Relaxed surfaces of Cd2Sn2SbP3 (C2)

Miller indices refer to the conventional cell with roughly a = 13.4 Å, b = 6.1 Å, c = 6.2 Å, beta = 116.6°. A slab's termination, or an adsorbate's site, needn't be the most stable one. Unless it was free, the lattice is the bulk crystal's, which may come from another functional.

A (001) slab (12 Cd, 18 P, 6 Sb and 12 Sn atoms), relaxed in r2SCAN+rVV10 with the first 22 atoms held:
48
Lattice="7.2889 0 0 2.3023 10.9783 0 0 0 30.7298" pbc="T T F"
Cd 0.511 0.225 11.895
Cd 5.306 5.714 11.895
Sb 7.937 5.186 12.64
Sb 5.443 10.675 12.64
Cd 4.474 2.025 13.385
Cd 1.98 7.514 13.385
P 6.851 1.292 14.061
P 4.358 6.781 14.061
Sn 0.747 3.423 14.77
Sn 5.542 8.913 14.77
P 3.157 2.969 15.365
P 7.952 8.458 15.365
Sn 4.399 5.083 15.96
Sn 9.195 10.572 15.96
P 6.784 4.572 16.669
P 4.291 10.061 16.669
Cd 3.001 1.356 17.345
Cd 7.796 6.845 17.345
Sb 5.631 0.828 18.09
Sb 3.137 6.317 18.09
Cd 6.963 3.156 18.835
Cd 4.47 8.645 18.835
Sb 9.075 9.825 7.293
Cd 1.888 0.231 8.314
P 4.779 0.102 8.547
P 2.017 5.488 8.526
Cd 6.876 5.919 8.795
Sn 5.727 2.663 9.012
Sn 2.738 7.856 9.229
P 0.771 1.882 9.935
P 5.241 7.447 9.872
Sn 6.741 9.463 10.521
Sn 2.098 3.936 10.577
P 4.467 3.384 11.207
P 9.06 8.917 11.302
P 6.782 7.776 19.429
P 2.079 2.403 19.527
Sn 7.908 9.89 20.088
Sn 3.226 4.543 20.274
P 3.047 9.675 20.715
P 5.717 4.168 20.954
Sn 1.618 0.931 21.604
Sn 7.061 6.408 21.553
Cd 5.911 1.844 22.102
P 6.445 10.781 22.054
P 2.104 5.627 22.282
Cd 3.566 7.738 22.28
Sb 6.126 8.521 23.381

A (001) slab (12 Cd, 18 P, 6 Sb and 12 Sn atoms), relaxed in r2SCAN+rVV10:
48
Lattice="6.0289 0 0 0 13.2728 0 0 0 30.7298" pbc="T T F"
Sb 0.843 12.434 7.425
Cd 0.373 1.888 8.427
P 1.557 4.189 8.395
Cd 4.029 8.345 8.623
P 5.049 10.985 8.673
Sn 5.983 6.178 9.115
Sn 3.011 12.59 9.349
P 1.726 8.015 9.824
P 4.341 1.426 9.852
Sn 3.029 3.56 10.405
Sn 0.437 10.075 10.638
P 4.649 5.354 11.188
P 1.711 12.059 11.449
Cd 5.882 0.612 11.799
Cd 2.944 7.127 11.908
Sb 1.516 2.741 12.599
Sb 4.607 9.318 12.573
Cd 5.982 4.911 13.344
Cd 3.125 11.501 13.526
P 4.709 0.152 14.07
P 1.607 6.766 14.076
Sn 3.202 2.083 14.722
Sn 0.169 8.734 14.771
P 4.59 4.112 15.327
P 1.576 10.728 15.403
Sn 3.183 6.106 15.959
Sn 0.188 12.756 16.007
P 1.694 1.415 16.66
P 4.621 8.074 16.654
Cd 0.111 3.339 17.203
Cd 2.967 9.929 17.386
Sb 4.531 12.099 18.131
Sb 1.593 5.522 18.156
Cd 5.958 7.713 18.822
Cd 2.868 0.955 18.931
P 4.725 2.781 19.281
P 1.634 9.486 19.542
Sn 3.452 4.765 20.092
Sn 0.015 11.28 20.324
P 1.326 0.141 20.877
P 4.741 6.825 20.906
Sn 6.026 2.25 21.381
Sn 2.968 8.662 21.615
P 2.034 3.855 22.057
Cd 1.014 6.495 22.107
P 4.571 10.651 22.334
Cd 3.387 12.952 22.303
Sb 3.858 2.406 23.305

A (001) slab (6 Cd, 9 P, 3 Sb and 6 Sn atoms), relaxed in r2SCAN+rVV10 with the first 10 atoms held:
24
Lattice="6.0289 0 0 3.0145 6.6364 0 0 0 29.9845" pbc="T T F"
Cd 6.035 0.558 11.895
Sb 1.575 2.734 12.64
Cd 6.035 4.911 13.385
P 4.672 0.136 14.061
Sn 3.221 2.096 14.77
P 4.631 4.102 15.365
Sn 3.221 6.108 15.96
P 1.657 1.431 16.669
Cd 6.035 3.293 17.345
Sb 7.604 5.469 18.09
Sb 3.914 5.723 7.287
Cd 6.602 1.796 8.29
P 1.959 4.268 8.516
Sn 6.094 5.969 9.217
P 4.574 1.381 9.843
Sn 3.279 3.44 10.566
P 4.732 5.36 11.266
Cd 3.03 1.069 18.857
P 4.778 2.815 19.529
Sn 3.254 4.707 20.19
P 1.477 0.26 20.743
Sn 6.013 2.164 21.787
Cd 6.333 5.758 21.867
P 1.909 3.961 22.213

A (100) slab (12 Cd, 18 P, 6 Sb and 12 Sn atoms), relaxed in r2SCAN+rVV10 with the first 28 atoms held:
48
Lattice="6.0975 0 0 0 12.0578 0 0 0 32.1749" pbc="T T F"
Cd 4.763 3.008 11.511
Cd 4.763 9.037 11.511
Sn 1.504 5.823 11.596
Sn 1.504 11.851 11.596
Sb 3.121 1.439 13.122
P 0.073 4.412 13.122
Sb 3.121 7.468 13.122
P 0.073 10.441 13.122
Sn 4.739 5.823 14.648
Sn 4.739 11.851 14.648
Cd 1.479 3.008 14.732
Cd 1.479 9.037 14.732
P 0.04 1.357 16.093
P 3.226 4.371 16.082
P 0.04 7.386 16.093
P 3.226 10.4 16.082
Cd 1.787 6.023 17.442
Cd 1.787 12.052 17.442
Sn 4.625 2.808 17.527
Sn 4.625 8.837 17.527
P 3.194 1.398 19.053
Sb 0.145 4.454 19.053
P 3.194 7.426 19.053
Sb 0.145 10.483 19.053
Sn 1.763 2.808 20.579
Sn 1.763 8.837 20.579
Cd 4.601 6.023 20.664
Cd 4.601 12.052 20.664
Sb 5.437 9.711 6.97
P 3.558 7.971 7.193
Sn 1.626 8.899 8.605
Cd 4.894 11.649 8.902
Sn 2.41 2.169 8.968
Cd 4.281 6.383 8.997
P 0.185 1.408 10.1
P 3.005 4.409 10.06
P 0.214 7.405 10.158
P 2.973 10.45 10.155
P 3.053 4.39 22.017
P 0.293 7.435 22.02
P 0.262 1.395 22.114
P 3.08 10.452 22.075
Cd 5.084 3.368 23.18
Sn 0.855 11.213 23.207
Cd 4.47 8.635 23.27
Sn 1.641 5.884 23.57
P 5.806 4.958 24.983
Sb 3.927 6.699 25.204

A (201) slab (16 Cd, 24 P, 8 Sb and 16 Sn atoms), relaxed in r2SCAN+rVV10:
64
Lattice="6.0289 0 0 0 21.6809 0 0 0 27.7255" pbc="T T F"
P 3.813 3.201 7.672
P 1.89 9.372 7.856
P 4.574 20.532 8.072
Sb 4.846 16.019 8.264
Sn 0.999 11.735 8.396
Sn 3.253 0.939 8.526
Sb 1.944 4.717 8.629
Cd 0.587 7.483 8.815
Cd 3.389 18.338 8.876
Cd 3.236 14.007 9.328
Cd 5.822 3.083 9.412
P 4.682 11.755 9.379
Sn 3.43 9.592 9.849
P 1.292 1.058 10.025
Sn 0.025 20.567 10.147
P 4.7 7.458 10.481
P 1.46 18.529 10.542
Sn 6.024 16.454 10.76
Sn 3.15 5.479 11.064
P 1.54 14.448 11.23
Cd 6.012 12.41 11.549
P 4.627 3.538 11.634
Sb 1.653 10.132 11.945
Cd 2.931 1.616 12.016
Sb 4.451 20.996 12.366
Cd 0.015 7.958 12.618
Cd 2.777 18.772 12.746
P 4.536 16.854 12.835
P 1.645 6.008 13.052
Sn 3.098 14.808 13.21
Sn 0.174 3.992 13.555
P 4.545 12.742 13.616
P 1.53 1.936 14.109
Sn 3.188 10.686 14.171
Sn 0.084 21.551 14.516
P 4.659 8.67 14.674
P 1.521 19.505 14.89
Cd 5.791 17.587 14.98
Cd 3.029 6.72 15.108
Sb 1.437 15.363 15.359
Cd 5.945 13.062 15.709
Sb 4.667 4.546 15.78
P 1.612 11.14 16.091
Cd 2.998 2.268 16.176
P 4.554 0.23 16.496
Sn 0.135 9.199 16.661
Sn 3.009 19.905 16.966
P 1.685 7.22 17.245
P 4.475 17.83 17.184
Sn 3.039 15.792 17.578
P 4.306 13.62 17.701
Sn 0.416 5.086 17.877
P 1.668 2.923 18.346
Cd 2.808 11.595 18.314
Cd 0.222 0.671 18.398
Cd 0.375 18.021 18.849
Cd 3.601 7.195 18.911
Sb 4.958 9.961 19.097
Sn 0.238 13.739 19.2
Sn 4.013 2.943 19.329
Sb 1.832 20.34 19.462
P 1.56 15.827 19.653
P 4.905 5.306 19.869
P 0.798 11.477 20.054

A (20-1) slab (6 Cd, 9 P, 3 Sb and 6 Sn atoms), relaxed in r2SCAN+rVV10 with the first 10 atoms held:
24
Lattice="6.0289 0 0 3.0145 6.7027 0 0 0 29.6505" pbc="T T F"
Cd 3.021 6.042 11.668
P 7.686 4.035 12.586
Sn 3.221 2.104 13.151
Sb 1.575 0 13.872
Sn 6.235 4.599 14.593
P 4.672 2.668 15.158
Cd 6.035 0.661 16.075
P 7.646 5.283 16.57
Cd 3.021 3.202 17.064
P 1.657 1.195 17.982
P 5.114 0.516 7.612
Sb 6.975 2.315 8.061
Sn 2.806 4.952 8.468
Sn 3.092 0.814 9.214
P 4.836 5.411 9.89
Cd 6.174 3.327 10.579
P 4.579 1.423 11.211
Sn 6.195 5.947 18.493
Sb 4.595 3.825 19.37
Sn 6.329 1.738 20.035
P 7.771 6.46 20.484
Cd 2.57 4.165 21.252
Cd 3.072 0.92 21.795
P 1.204 2.341 22.34

A (110) slab (6 Cd, 9 P, 3 Sb and 6 Sn atoms), relaxed in r2SCAN+rVV10 with the first 10 atoms held:
24
Lattice="6.0975 0 0 -2.9762 6.6537 0 0 0 29.8349" pbc="T T F"
Cd 1.479 5.355 11.896
Sb 3.121 3.209 12.565
Sn 1.504 1.103 13.34
P 0.04 5.821 13.984
Sn -1.359 3.824 14.723
P 0.073 1.824 15.289
Cd 1.787 6.406 15.811
P 3.226 4.444 16.666
Cd 1.479 2.624 17.27
Sb 3.121 0.477 17.939
Sb 2.501 6.646 7.439
P 3.639 1.487 8.398
Sn 2.153 4.12 8.753
Sn 1.69 0.018 9.295
P -0.032 4.558 9.903
Cd 4.841 2.394 10.472
P 0.17 0.485 11.35
Sn -1.503 5.035 18.699
P 0.037 3.119 19.415
Sn 4.681 1.151 20.133
P 3.106 5.712 20.706
Cd 1.979 3.409 21.029
Cd 1.825 0.193 21.839
P 3.539 1.834 22.293

A (40-1) slab (16 Cd, 24 P, 8 Sb and 16 Sn atoms), relaxed in r2SCAN+rVV10 with the first 22 atoms held:
64
Lattice="6.0289 0 0 0 21.9244 0 0 0 27.5773" pbc="T T F"
Cd 3.021 1.216 11.546
Cd 0.006 12.178 11.546
P 1.617 3.271 12.139
P 4.631 14.233 12.139
Cd 3.021 5.325 12.732
Cd 0.006 16.287 12.732
P 1.657 7.524 12.922
P 4.672 18.486 12.922
Sn 3.221 9.483 13.38
Sn 0.206 20.445 13.38
Sb 4.59 0.707 13.789
Sb 1.575 11.669 13.789
Sn 0.206 2.893 14.197
Sn 3.221 13.855 14.197
P 4.672 4.852 14.655
P 1.657 15.814 14.655
Cd 0.006 7.051 14.845
Cd 3.021 18.013 14.845
P 4.631 9.105 15.438
P 1.617 20.067 15.438
Cd 3.021 0.197 16.032
Cd 0.006 11.16 16.032
Sb 2.446 21.034 7.398
Sn 0.879 14.36 7.715
P 1.572 3.792 7.967
P 4.422 14.89 8.053
Sn 3.015 1.753 8.25
Cd 4.575 17.327 8.254
P 1.295 8.435 8.596
Cd 2.449 6.178 8.667
P 4.233 19.761 8.761
Cd 0.256 21.227 9.293
Cd 2.76 10.226 9.594
P 1.598 12.61 9.569
P 4.923 1.496 9.776
Sn 0.191 3.643 10.088
Sn 3.104 14.555 10.189
Sb 1.376 16.832 10.224
Sb 4.586 5.848 10.439
Sn 0.253 8.046 10.821
Sn 3.124 18.961 10.957
P 4.661 9.979 11.329
P 1.652 20.94 11.407
P 1.647 2.397 16.248
P 4.666 13.36 16.17
Sn 0.11 15.339 16.62
Sn 3.267 4.33 16.756
Sb 1.571 6.528 17.139
Sb 4.391 17.468 17.353
Sn 0.09 19.746 17.388
Sn 3.206 8.733 17.489
P 1.909 10.88 17.802
Cd 5.775 2.15 17.984
P 4.613 21.69 18.009
Cd 3.27 13.073 18.285
P 1.219 14.539 18.817
Cd 5.464 6.198 18.91
P 4.31 3.941 18.982
Sn 0.001 10.622 19.328
Cd 1.56 16.973 19.323
P 1.408 19.41 19.525
P 4.587 8.584 19.611
Sn 3.894 19.94 19.862
Sb 5.46 13.266 20.179

A (11-1) slab (6 Cd, 9 P, 3 Sb and 6 Sn atoms), relaxed in r2SCAN+rVV10 with the first 8 atoms held:
24
Lattice="7.2889 0 0 -2.3059 6.9783 0 0 0 25.2481" pbc="T T F"
Sn 5.55 0.11 11.523
P 0.671 0.859 11.507
Cd 0.515 3.412 11.53
Sb 3.145 4.324 11.477
Cd -0.318 6.88 13.48
P 4.365 0.888 13.631
P -0.497 4.304 13.727
Sn 4.407 3.431 13.771
P 3.191 4.337 6.857
Sb 0.842 0.805 6.956
Sn 1.136 3.468 7.761
Cd 3.35 6.666 7.767
Cd 4.344 3.473 9.02
P -0.536 4.405 9.364
Sn -0.429 6.967 9.437
P 4.261 0.906 9.485
Sb 0.583 0.74 15.775
Sn 0.771 3.506 15.804
P 3.18 4.285 15.819
Cd 2.908 6.853 15.887
Cd 4.722 3.084 17.499
Sn 0.061 6.698 17.608
P -0.25 4.23 17.987
P 4.504 0.658 18.265

A (010) slab (8 Cd, 12 P, 4 Sb and 8 Sn atoms), relaxed in r2SCAN+rVV10 with the first 12 atoms held:
32
Lattice="6.0975 0 0 0.1451 11.8633 0 0 0 26.4378" pbc="T T F"
P 3.049 0 11.815
Sb 3.121 5.932 11.774
P 0.105 2.96 11.856
P 6.138 8.903 11.856
Cd 4.455 1.611 13.219
Cd 1.787 10.252 13.219
Sn 1.504 4.406 13.419
Sn 4.739 7.458 13.419
Sb 0 0 14.788
P 0.073 5.932 14.83
P 3.017 2.972 14.87
P 3.226 8.892 14.87
Sn 4.425 7.13 7.114
Sn 2.266 5.104 8.066
Cd 1.77 10.357 8.256
Sb 5.786 0.332 8.571
P 6.083 5.894 8.72
P 3.108 2.869 8.774
P 3.357 8.68 8.99
Cd 4.803 4.243 10.207
Cd 1.342 7.475 10.248
Sn 1.59 1.563 10.351
Sn 4.689 10.376 10.387
Cd 4.673 4.397 16.194
Sn 1.454 1.726 16.449
Sn 4.427 10.51 16.485
Sb 3.227 7.147 16.832
Cd 0.567 7.59 16.953
P 2.738 0.087 17.932
P 0.216 3.368 17.93
Cd 4.569 1.702 18.198
P 4.799 8.643 18.171

A (310) slab (8 Cd, 12 P, 4 Sb and 8 Sn atoms), relaxed in r2SCAN+rVV10 with the first 12 atoms held:
32
Lattice="6.0975 0 0 -2.9762 10.8151 0 0 0 27.1039" pbc="T T F"
Sn -1.472 8.018 11.251
Sb 0.145 10.231 11.625
Cd 1.479 1.611 12.111
P 3.226 3.491 12.491
Cd 1.787 5.618 12.724
P 3.194 7.675 13.301
Sn 1.763 9.692 13.803
P 0.04 0.977 14.155
Sn 4.625 2.976 14.558
Sb 0.145 5.189 14.931
Cd -1.497 7.385 15.418
P 0.25 9.265 15.798
P 3.077 0.153 7.379
Sn -0.551 8.576 7.883
Sb 3.313 4.396 7.962
Sn 1.909 2.042 8.443
Cd 1.685 6.47 8.942
P 3.296 8.509 9.13
Cd 1.812 10.602 9.378
P 0.003 1.901 10.014
Sn 4.667 3.976 10.436
P 0.037 6.005 10.831
Cd 1.574 0.409 16.231
P 3.104 2.547 16.561
Sn 1.733 4.667 17.161
P 3.081 6.758 17.425
Sn 1.623 8.836 17.918
Cd 4.934 3.003 18.168
Sb -2.23 10.437 18.809
Cd -0.926 6.472 18.918
P 0.485 4.356 19.319
P -0.351 8.859 19.572
